Relaxed structures: I4/mmm Ba2ZrO4(001) on Fm-3m CsF(100)

1 cell of Ba2ZrO4(001) on 1 of CsF(100), with [100] along [011]; the film is strained by +0.6% and +0.6% in the plane and −0.2% along its normal. The learned potential PET-MAD placed the film on the substrate, for up to three pairs of terminations. DFT then relaxed up to 6 Å on each side of the interface, with the rest of the substrate held and the rest of the film rigid, and the same atoms of each slab alone.

The interface (6 Ba, 7 Cs, 7 F, 12 O and 3 Zr atoms), relaxed in r2SCAN+rVV10:
35
Lattice="4.2077 0 0 0 4.2077 0 0 0 51.84" pbc="T T F"
Cs 4.205 0.002 6.739
F 2.099 2.104 6.85
F 4.207 0.008 9.683
Cs 2.111 2.112 9.753
Cs 0 0 12.742
F 2.104 2.104 12.742
F 0 0 15.717
Cs 2.104 2.104 15.717
Cs 0 0 18.693
F 2.104 2.104 18.693
F 4.192 4.2 21.633
Cs 2.091 2.096 21.713
Cs 4.178 4.193 24.68
F 2.072 2.091 24.933
O 4.175 4.182 27.527
Ba 2.07 2.078 27.646
O 4.173 2.077 29.606
O 2.07 4.178 29.606
Zr 4.173 4.18 29.608
Ba 2.07 2.074 31.595
O 4.175 4.183 31.733
O 2.072 2.074 34.197
Ba 4.175 4.177 34.337
Zr 2.071 2.073 36.313
O 4.176 2.069 36.314
O 2.071 4.178 36.311
Ba 4.175 4.177 38.288
O 2.072 2.074 38.428
O 4.169 4.186 40.876
Ba 2.069 2.074 41.024
O 4.17 2.076 43.017
O 2.067 4.175 43.017
Zr 4.174 4.18 43.022
Ba 2.077 2.076 44.952
O 4.161 4.181 45.079

The strained slab of I4/mmm Ba2ZrO4(001) alone (6 Ba, 12 O and 3 Zr atoms), relaxed in r2SCAN+rVV10:
21
Lattice="4.2077 0 0 0 4.2077 0 0 0 30.72" pbc="T T F"
O 4.15 4.181 6.589
Ba 2.091 2.067 6.715
O 4.176 2.071 8.65
O 2.068 4.174 8.65
Zr 4.177 4.175 8.647
Ba 2.077 2.072 10.649
O 4.159 4.177 10.782
O 2.072 2.069 13.245
Ba 4.176 4.172 13.385
Zr 2.072 2.069 15.36
O 4.176 2.064 15.361
O 2.071 4.173 15.359
Ba 4.176 4.172 17.335
O 2.072 2.069 17.476
O 4.169 4.181 19.924
Ba 2.07 2.069 20.072
O 4.17 2.071 22.064
O 2.068 4.17 22.064
Zr 4.174 4.175 22.069
Ba 2.077 2.071 23.999
O 4.162 4.177 24.127
